Relaxed structures from a DFT study of these cases:
- bulk wurtzite AlN; stress-free
- bulk hcp Ti; stress-free
- a shorted capacitor of wurtzite AlN (0001) between Ti(0001) electrodes; 8 cation planes thick, hcp Ti strained to fit the film, single domain

They can include metastable forms, forms that only their symmetry keeps from distorting, and reference structures, such as a clean host or a free molecule. Many lattices were held, and may come from another functional. Learned potentials proposed many of the starting structures, and made any amorphous part.

A periodic stack of film and electrode (8 Al, 8 N and 6 Ti atoms), relaxed in r2SCAN+rVV10 with its third lattice vector free:
22
Lattice="3.1007 0 0 -1.5503 2.6853 0 -1.4612 -0.9767 33.364" pbc="T T T"
N -0.011 -0.02 1.856
Al 1.54 0.875 2.446
N 1.541 0.874 4.333
Al -0.01 -0.021 4.937
N -0.008 -0.02 6.823
Al 1.543 0.875 7.425
N 1.544 0.875 9.311
Al -0.006 -0.02 9.913
N -0.007 -0.019 11.8
Al 1.544 0.876 12.402
N 1.544 0.876 14.292
Al -0.006 -0.02 14.914
Al 0.078 -0.024 17.571
Ti 0.097 1.768 19.816
N -1.462 0.868 20.901
Ti 0.079 -0.026 22.059
Ti 0.109 1.732 24.421
Ti 0.1 -0.056 26.615
Ti 0.082 1.688 28.965
N -1.474 0.789 30.133
Ti 0.071 -0.11 31.239
Al 0.076 1.688 33.321
